Relaxed structures from a DFT study of the Σ29 (423)[11-2] symmetric tilt grain boundary in CsCl-type RhAl

They can include metastable forms and reference structures, such as a clean host or a free molecule. Learned potentials proposed many of the starting structures, and made any amorphous part.

One form of the boundary (44 Al and 44 Rh atoms), relaxed in r2SCAN:
88
Lattice="7.2959 0 0 1.216 6.5483 0 0 0 25.1758" pbc="T T T"
Rh 2.975 3.484 0.083
Al 1.78 5.732 0.373
Rh 6.653 1.434 0.628
Al 5.409 3.682 0.867
Rh 4.195 5.937 1.171
Al 1.791 1.67 1.525
Rh 7.866 3.923 1.704
Al 6.627 6.156 1.937
Rh 4.192 1.904 2.247
Al 2.984 4.119 2.701
Rh 1.813 6.383 2.873
Al 6.67 2.131 3.103
Rh 5.4 4.352 3.295
Al 2.941 0.08 3.72
Rh 1.796 2.31 4.017
Rh 5.396 0.34 4.242
Al 7.853 4.595 4.168
Rh 2.848 4.72 5.364
Al 0.519 0.539 5.537
Al 4.046 2.293 5.471
Rh 6.587 2.802 5.541
Al 5.44 5.083 5.563
Rh 5.471 0.368 6.845
Al 7.95 4.625 6.869
Rh 1.886 2.356 7.026
Al 3.046 0.15 7.404
Rh 5.523 4.406 7.832
Al 6.764 2.168 7.974
Rh 1.914 6.414 8.19
Al 3.092 4.156 8.345
Rh 4.294 1.958 8.848
Al 6.739 6.202 9.15
Rh 7.992 3.963 9.369
Al 1.891 1.716 9.547
Rh 4.295 5.983 9.915
Al 5.521 3.728 10.23
Rh 6.756 1.484 10.457
Al 1.887 5.777 10.704
Rh 3.086 3.532 11.011
Al 4.3 1.268 11.265
Rh 6.744 5.557 11.59
Al 0.664 3.299 11.83
Rh 1.873 1.038 12.079
Al 4.313 5.326 12.408
Rh 5.537 3.064 12.671
Al 6.732 0.816 12.961
Rh 1.859 5.115 13.216
Al 3.103 2.866 13.455
Rh 4.317 0.612 13.758
Al 6.721 4.878 14.113
Rh 0.646 2.626 14.292
Al 1.885 0.392 14.525
Rh 4.32 4.645 14.835
Al 5.528 2.429 15.289
Rh 6.699 0.165 15.461
Al 1.842 4.417 15.691
Rh 3.112 2.196 15.883
Al 5.571 6.468 16.308
Rh 6.716 4.239 16.605
Al 0.659 1.954 16.755
Rh 3.116 6.208 16.83
Rh 5.664 1.828 17.952
Rh 1.925 3.747 18.129
Al 4.466 4.256 18.059
Al 7.993 6.01 18.125
Al 3.072 1.465 18.151
Rh 3.041 6.181 19.433
Al 0.562 1.924 19.457
Rh 6.626 4.192 19.614
Al 5.466 6.398 19.992
Rh 2.989 2.143 20.42
Al 1.748 4.381 20.562
Rh 6.598 0.134 20.778
Al 5.42 2.392 20.933
Rh 4.218 4.59 21.436
Al 1.773 0.346 21.738
Rh 0.52 2.585 21.956
Al 6.621 4.832 22.135
Rh 4.217 0.565 22.503
Al 2.991 2.82 22.818
Rh 1.756 5.064 23.045
Al 6.625 0.771 23.292
Rh 5.426 3.017 23.599
Al 4.211 5.28 23.853
Rh 1.768 0.991 24.177
Al 7.847 3.249 24.418
Rh 6.639 5.51 24.667
Al 4.199 1.222 24.996

One form of the boundary (44 Al and 44 Rh atoms), relaxed in r2SCAN:
88
Lattice="7.2959 0 0 1.216 6.5483 0 0 0 25.1419" pbc="T T T"
Al 6.155 6.377 0.106
Rh 3.732 2.085 0.437
Al 2.524 4.356 0.738
Rh 0.08 0.058 0.978
Al 6.152 2.312 1.226
Rh 4.95 4.575 1.505
Al 2.512 0.288 1.846
Rh 1.291 2.55 2.073
Al 7.389 4.79 2.336
Rh 4.944 0.482 2.604
Al 3.707 2.765 2.958
Rh 2.531 5.017 3.189
Al 7.407 0.723 3.461
Rh 6.158 2.99 3.664
Al 4.924 5.231 4.075
Rh 2.519 0.914 4.322
Al 1.317 3.185 4.659
Rh 7.43 5.423 4.794
Al 4.946 1.102 4.983
Rh 3.668 3.455 5.413
Rh 7.391 1.351 5.861
Al 2.593 5.662 5.878
Al 6.132 3.686 6.029
Rh 4.897 1.827 7.223
Al 7.217 6.128 7.215
Al 2.343 1.522 7.329
Rh 1.105 3.817 7.286
Rh 4.74 5.708 7.955
Al 6.043 3.553 8.522
Rh 7.267 1.298 8.673
Al 2.366 5.559 8.761
Rh 3.525 3.302 9.137
Al 4.751 0.992 9.458
Rh 7.253 5.352 9.692
Al 1.173 3.099 9.891
Rh 2.357 0.815 10.206
Al 4.759 5.12 10.453
Rh 6 2.872 10.869
Al 7.234 0.617 11.062
Rh 2.346 4.906 11.339
Al 3.558 2.647 11.573
Rh 4.79 0.372 11.904
Al 7.217 4.679 12.175
Rh 1.141 2.42 12.428
Al 2.357 0.172 12.677
Rh 4.78 4.463 13.008
Al 5.988 2.193 13.309
Rh 8.432 6.49 13.549
Al 2.36 4.236 13.797
Rh 3.562 1.973 14.076
Al 6 6.261 14.417
Rh 7.221 3.998 14.644
Al 1.123 1.758 14.907
Rh 3.567 6.066 15.175
Al 4.805 3.784 15.529
Rh 5.981 1.531 15.76
Al 1.105 5.825 16.032
Rh 2.354 3.558 16.235
Al 3.588 1.317 16.646
Rh 5.993 5.634 16.893
Al 7.195 3.363 17.23
Rh 1.082 1.125 17.365
Al 3.566 5.447 17.554
Rh 4.844 3.094 17.984
Al 5.919 0.886 18.449
Rh 1.121 5.198 18.432
Al 2.38 2.862 18.6
Al 1.295 0.421 19.786
Rh 3.615 4.721 19.794
Rh 7.407 2.731 19.857
Al 6.169 5.026 19.9
Rh 3.772 0.84 20.526
Al 2.469 2.996 21.093
Rh 1.245 5.25 21.244
Al 6.146 0.99 21.332
Rh 4.987 3.246 21.708
Al 3.761 5.556 22.029
Rh 1.258 1.196 22.263
Al 7.338 3.45 22.462
Rh 6.155 5.734 22.777
Al 3.753 1.428 23.024
Rh 2.512 3.677 23.44
Al 1.278 5.931 23.633
Rh 6.166 1.642 23.91
Al 4.954 3.901 24.144
Rh 3.722 6.176 24.475
Al 1.295 1.87 24.746
Rh 7.371 4.128 24.998

One form of the boundary (86 Al and 86 Rh atoms), relaxed in r2SCAN:
172
Lattice="14.5918 0 0 1.216 6.5483 0 0 0 24.6408" pbc="T T T"
Al 6.636 3.444 0.006
Al 13.891 3.448 0.036
Rh 5.429 5.696 0.265
Rh 12.662 5.697 0.296
Al 2.985 1.397 0.492
Al 10.207 1.394 0.561
Rh 1.758 3.637 0.758
Rh 9.02 3.644 0.845
Al 15.101 5.924 1.108
Al 7.843 5.922 1.169
Rh 5.424 1.631 1.356
Rh 12.655 1.636 1.354
Al 4.225 3.887 1.594
Al 11.429 3.875 1.654
Rh 2.966 6.136 1.775
Rh 10.225 6.155 1.925
Al 0.492 1.849 2.209
Al 7.821 1.819 2.355
Rh 6.661 4.089 2.544
Rh 13.893 4.095 2.476
Al 5.49 6.372 2.787
Al 12.661 6.402 2.803
Rh 3.003 2.073 2.938
Rh 10.227 2.068 3.033
Al 1.705 4.254 3.16
Al 9.003 4.329 3.436
Rh 13.838 0.032 3.512
Rh 6.646 0.006 3.719
Al 5.423 2.291 3.879
Al 12.675 2.306 3.867
Rh 4.219 4.574 3.948
Rh 11.458 4.61 3.992
Al 1.783 0.278 4.077
Rh 0.457 2.408 4.713
Rh 7.732 2.42 4.952
Al 8.925 0.012 5.205
Rh 4.131 0.548 5.302
Rh 11.48 0.536 5.315
Al 6.619 4.804 5.308
Al 13.892 4.803 5.267
Al 10.302 2.812 5.351
Al 2.939 2.853 5.366
Rh 1.852 5.103 5.357
Al 1.86 0.431 6.531
Al 5.596 2.366 6.659
Al 12.896 2.417 6.657
Rh 4.323 4.641 6.688
Rh 11.605 4.667 6.651
Rh 6.801 0.117 6.844
Rh 13.985 0.205 7.089
Al 9.185 4.474 7.273
Al 1.912 4.373 7.566
Rh 3.188 2.143 7.747
Rh 10.417 2.188 7.663
Al 5.641 6.455 7.823
Al 12.813 6.5 7.823
Rh 6.816 4.174 8.059
Al 7.993 1.913 8.241
Rh 14.072 4.207 8.152
Al 0.663 1.972 8.425
Rh 10.393 6.276 8.724
Rh 3.131 6.263 8.855
Al 4.402 3.99 9.045
Al 11.617 3.992 8.993
Rh 5.622 1.73 9.263
Rh 12.847 1.759 9.272
Al 7.998 6.031 9.446
Al 15.26 6.051 9.518
Rh 9.176 3.758 9.791
Rh 1.924 3.749 9.901
Al 10.384 1.513 10.095
Al 3.169 1.509 10.166
Rh 5.59 5.818 10.387
Rh 12.829 5.831 10.363
Al 6.799 3.552 10.62
Al 14.056 3.57 10.604
Rh 7.981 1.299 10.941
Rh 0.699 1.304 10.962
Al 10.382 5.594 11.16
Al 3.14 5.585 11.254
Rh 4.376 3.33 11.501
Rh 11.603 3.338 11.453
Al 12.841 1.089 11.693
Al 5.595 1.07 11.789
Rh 7.998 5.359 12.021
Rh 15.285 5.362 12.004
Al 9.172 3.104 12.327
Al 1.917 3.1 12.356
Rh 3.145 0.851 12.617
Rh 10.379 0.852 12.586
Al 12.823 5.151 12.812
Al 5.601 5.154 12.881
Rh 14.049 2.911 13.078
Rh 6.788 2.904 13.165
Al 0.707 0.624 13.429
Al 7.965 0.626 13.49
Rh 3.153 4.912 13.675
Rh 10.384 4.918 13.676
Al 11.582 2.661 13.914
Al 4.379 2.673 13.974
Rh 12.842 0.413 14.096
Rh 5.582 0.393 14.246
Al 15.315 4.699 14.529
Al 7.987 4.729 14.675
Rh 1.915 2.453 14.797
Rh 9.147 2.459 14.864
Al 3.146 0.147 15.124
Al 10.317 0.176 15.107
Rh 12.805 4.476 15.258
Rh 5.581 4.48 15.353
Al 14.103 2.295 15.481
Al 6.805 2.219 15.757
Rh 1.97 6.517 15.832
Rh 9.162 6.542 16.04
Al 3.133 4.242 16.188
Al 10.385 4.257 16.2
Rh 4.349 1.938 16.313
Rh 11.589 1.974 16.268
Al 14.024 6.27 16.397
Rh 15.351 4.14 17.033
Rh 8.076 4.128 17.272
Al 6.883 6.536 17.526
Al 1.916 1.746 17.588
Al 9.189 1.744 17.629
Rh 4.328 6.012 17.636
Rh 11.677 6.001 17.623
Rh 13.956 1.446 17.678
Al 5.506 3.736 17.672
Al 12.869 3.695 17.686
Al 13.948 6.118 18.851
Rh 4.203 1.882 18.971
Rh 11.485 1.907 19.009
Al 2.912 4.132 18.977
Al 10.212 4.182 18.979
Rh 9.007 6.432 19.165
Rh 1.823 6.344 19.41
Al 6.623 2.074 19.593
Al 13.896 2.175 19.886
Rh 5.39 4.361 19.983
Al 2.995 0.048 20.144
Al 10.167 0.093 20.144
Rh 12.62 4.405 20.067
Rh 8.992 2.374 20.38
Rh 1.736 2.341 20.472
Al 7.815 4.635 20.562
Al 15.145 4.576 20.745
Rh 5.414 0.272 21.044
Rh 12.677 0.286 21.175
Al 4.191 2.557 21.313
Al 11.405 2.558 21.365
Rh 2.961 4.79 21.592
Rh 10.185 4.819 21.584
Al 0.547 0.497 21.838
Al 7.809 0.517 21.766
Rh 6.632 2.79 22.111
Rh 13.884 2.799 22.222
Al 5.424 5.036 22.416
Al 12.639 5.039 22.486
Rh 2.978 0.717 22.683
Rh 10.218 0.73 22.707
Al 1.752 2.978 22.925
Al 9.009 2.996 22.941
Rh 7.827 5.249 23.261
Rh 15.109 5.245 23.283
Al 5.426 0.955 23.48
Al 12.668 0.963 23.574
Rh 4.205 3.21 23.774
Rh 11.432 3.219 23.822
Al 2.967 5.459 24.013
Al 10.213 5.478 24.11
Rh 0.523 1.186 24.325
Rh 7.809 1.189 24.341

One form of the boundary (44 Al and 44 Rh atoms), relaxed in r2SCAN:
88
Lattice="7.2959 0 0 1.216 6.5483 0 0 0 25.326" pbc="T T T"
Al 5.195 2.807 0.11
Rh 3.961 5.072 0.387
Al 1.545 0.782 0.671
Rh 7.62 3.026 0.972
Al 6.402 5.288 1.261
Rh 3.998 0.997 1.494
Al 2.766 3.263 1.804
Rh 1.535 5.54 2.051
Al 6.394 1.221 2.444
Rh 5.193 3.443 2.607
Al 3.982 5.701 2.842
Rh 1.561 1.442 3.116
Al 7.625 3.695 3.45
Rh 6.379 5.899 3.709
Al 4.004 1.637 4.074
Rh 2.793 3.872 4.242
Al 1.517 6.34 4.579
Al 5.232 3.883 5.185
Rh 3.914 6.307 5.212
Al 1.359 2.186 5.507
Rh 7.787 4.548 5.797
Rh 5.769 1.155 5.897
Al 3.485 1.127 6.949
Al 2.959 4.715 7.018
Rh 5.656 5.314 7.159
Al 6.885 2.938 7.369
Rh 0.966 0.698 7.489
Rh 4.524 2.897 8.167
Al 5.809 0.534 8.342
Rh 8.185 4.808 8.654
Al 2.088 2.582 8.865
Rh 3.32 0.363 9.291
Al 5.764 4.653 9.516
Rh 6.997 2.326 9.793
Al 0.906 0.068 9.982
Rh 3.33 4.398 10.309
Al 4.534 2.142 10.566
Rh 6.982 6.436 10.877
Al 0.911 4.181 11.113
Rh 2.101 1.923 11.445
Al 4.528 6.204 11.7
Rh 5.767 3.944 11.972
Al 6.989 1.691 12.264
Rh 2.101 5.986 12.515
Al 3.317 3.741 12.773
Rh 4.55 1.476 13.05
Al 6.967 5.767 13.334
Rh 0.892 3.522 13.635
Al 2.11 1.26 13.924
Rh 4.514 5.551 14.157
Al 5.745 3.286 14.467
Rh 6.977 1.009 14.714
Al 2.118 5.327 15.107
Rh 3.319 3.105 15.27
Al 4.53 0.848 15.505
Rh 6.95 5.106 15.779
Al 0.887 2.853 16.113
Rh 2.133 0.649 16.372
Al 4.508 4.912 16.737
Rh 5.719 2.677 16.905
Al 6.995 0.208 17.242
Al 3.28 2.665 17.848
Rh 4.598 0.241 17.875
Al 7.153 4.362 18.17
Rh 0.725 2.001 18.46
Rh 2.743 5.393 18.56
Al 5.026 5.422 19.612
Al 5.553 1.833 19.681
Rh 2.856 1.235 19.822
Al 1.627 3.61 20.032
Rh 7.545 5.85 20.152
Rh 3.988 3.652 20.83
Al 2.703 6.014 21.005
Rh 0.327 1.74 21.317
Al 6.423 3.967 21.528
Rh 5.191 6.185 21.954
Al 2.748 1.895 22.179
Rh 1.515 4.223 22.456
Al 7.606 6.48 22.645
Rh 5.182 2.15 22.972
Al 3.978 4.406 23.229
Rh 1.53 0.112 23.54
Al 7.6 2.368 23.776
Rh 6.411 4.625 24.108
Al 3.984 0.344 24.363
Rh 2.745 2.604 24.635
Al 1.523 4.857 24.927
Rh 6.411 0.562 25.178

The cleaved cell (44 Al and 44 Rh atoms), relaxed in r2SCAN:
88
Lattice="7.2959 0 0 1.216 6.5483 0 0 0 38.1419" pbc="T T F"
Rh 4.814 1.631 7.025
Al 7.209 6.033 7.216
Rh 1.078 3.781 7.542
Al 2.404 1.54 7.66
Al 5.991 3.506 8.139
Rh 4.809 5.775 8.068
Rh 7.292 1.241 8.513
Al 2.38 5.558 8.671
Rh 3.584 3.351 9.084
Al 4.798 1.069 9.34
Rh 7.237 5.349 9.682
Al 1.156 3.095 9.869
Rh 2.362 0.835 10.192
Al 4.798 5.127 10.436
Rh 6.018 2.878 10.745
Al 7.232 0.626 10.951
Rh 2.362 4.921 11.292
Al 3.581 2.663 11.504
Rh 4.8 0.395 11.84
Al 7.225 4.684 12.111
Rh 1.145 2.43 12.37
Al 2.369 0.181 12.635
Rh 4.796 4.473 12.953
Al 6.003 2.208 13.209
Rh 8.441 6.506 13.481
Al 2.367 4.248 13.729
Rh 3.575 1.992 14.012
Al 6.012 6.278 14.342
Rh 7.23 4.009 14.581
Al 1.133 1.769 14.84
Rh 3.577 6.078 15.117
Al 4.817 3.796 15.463
Rh 5.992 1.545 15.688
Al 1.114 5.838 15.957
Rh 2.364 3.57 16.17
Al 3.599 1.331 16.572
Rh 6.004 5.648 16.824
Al 7.204 3.372 17.158
Rh 1.091 1.135 17.302
Al 3.578 5.458 17.493
Rh 4.854 3.109 17.917
Al 5.926 0.897 18.375
Rh 1.126 5.206 18.36
Al 2.386 2.869 18.532
Al 1.287 0.424 19.722
Rh 3.611 4.723 19.731
Rh 7.402 2.735 19.785
Al 6.167 5.031 19.832
Rh 3.764 0.841 20.461
Al 2.461 2.996 21.025
Rh 1.238 5.251 21.173
Al 6.139 0.991 21.265
Rh 4.983 3.249 21.638
Al 3.756 5.558 21.967
Rh 1.252 1.198 22.194
Al 7.332 3.454 22.405
Rh 6.15 5.735 22.715
Al 3.748 1.429 22.955
Rh 2.503 3.68 23.364
Al 1.269 5.931 23.569
Rh 6.16 1.642 23.838
Al 4.949 3.904 24.083
Rh 3.718 6.177 24.407
Al 1.283 1.869 24.68
Rh 7.361 4.131 24.938
Al 6.151 6.38 25.205
Rh 3.725 2.085 25.488
Al 2.511 4.349 25.796
Rh 0.074 0.052 26.046
Al 6.146 2.305 26.3
Rh 4.939 4.574 26.584
Al 2.51 0.288 26.924
Rh 1.281 2.546 27.131
Al 7.373 4.796 27.456
Rh 4.941 0.491 27.689
Al 3.725 2.75 27.982
Rh 2.512 5.006 28.227
Al 7.369 0.728 28.537
Rh 6.154 2.983 28.716
Al 4.934 5.273 29.202
Rh 2.53 0.943 29.35
Al 1.308 3.17 29.761
Rh 7.376 5.405 29.895
Al 4.904 1.095 30.295
Rh 3.747 3.419 30.347
Al 2.511 5.712 30.696
Rh 7.297 1.383 30.857
Al 6.135 3.613 31.117

The cleaved cell (44 Al and 44 Rh atoms), relaxed in r2SCAN:
88
Lattice="7.2959 0 0 1.216 6.5483 0 0 0 38.1419" pbc="T T F"
Al 7.105 2.119 6.771
Rh 4.886 1.654 7.517
Al 7.15 5.986 7.683
Rh 1.074 3.738 8.021
Al 2.408 1.528 8.148
Rh 4.778 5.818 8.579
Al 5.936 3.593 8.707
Rh 7.26 1.245 9.087
Al 2.385 5.569 9.161
Rh 3.569 3.329 9.586
Al 4.778 1.057 9.873
Rh 7.253 5.354 10.176
Al 1.149 3.102 10.406
Rh 2.33 0.851 10.713
Al 4.788 5.14 10.944
Rh 6.007 2.885 11.261
Al 7.216 0.62 11.53
Rh 2.357 4.925 11.801
Al 3.568 2.67 12.027
Rh 4.785 0.401 12.357
Al 7.214 4.693 12.628
Rh 1.13 2.443 12.896
Al 2.354 0.191 13.156
Rh 4.784 4.483 13.464
Al 5.987 2.22 13.737
Rh 8.426 6.512 14.012
Al 2.356 4.258 14.249
Rh 3.562 2 14.533
Al 5.997 6.286 14.868
Rh 7.216 4.021 15.101
Al 1.119 1.783 15.367
Rh 3.564 6.089 15.636
Al 4.804 3.807 15.986
Rh 5.977 1.557 16.213
Al 1.099 5.848 16.488
Rh 2.353 3.584 16.691
Al 3.586 1.343 17.102
Rh 5.988 5.661 17.346
Al 7.19 3.387 17.683
Rh 1.078 1.15 17.821
Al 3.564 5.473 18.015
Rh 4.841 3.123 18.443
Al 5.914 0.912 18.905
Rh 1.114 5.222 18.885
Al 2.372 2.887 19.055
Al 1.274 0.444 20.245
Rh 7.396 2.757 20.313
Rh 3.6 4.744 20.252
Al 6.157 5.052 20.362
Rh 3.757 0.869 20.974
Al 2.45 3.02 21.547
Rh 1.228 5.276 21.697
Al 6.129 1.019 21.798
Rh 4.973 3.275 22.161
Al 3.745 5.583 22.487
Rh 1.242 1.221 22.716
Al 7.322 3.477 22.928
Rh 6.139 5.761 23.23
Al 3.74 1.455 23.479
Rh 2.49 3.704 23.883
Al 1.257 5.959 24.093
Rh 6.151 1.674 24.371
Al 4.937 3.929 24.605
Rh 3.707 6.204 24.92
Al 1.275 1.894 25.206
Rh 7.349 4.153 25.456
Al 6.142 6.407 25.719
Rh 3.718 2.115 26.009
Al 2.497 4.375 26.31
Rh 0.061 0.083 26.563
Al 6.137 2.348 26.883
Rh 4.924 4.607 27.09
Al 2.502 0.315 27.443
Rh 1.285 2.561 27.659
Al 7.354 4.813 27.958
Rh 4.922 0.52 28.191
Al 3.721 2.781 28.515
Rh 2.5 5.038 28.718
Al 7.355 0.755 29.057
Rh 6.145 3.036 29.307
Al 4.939 5.243 29.707
Rh 2.556 0.928 29.883
Al 1.255 3.193 30.258
Rh 7.364 5.463 30.325
Al 4.964 1.226 30.723
Rh 3.641 3.468 30.846
Al 2.473 5.719 31.182
Rh 7.373 1.317 31.371
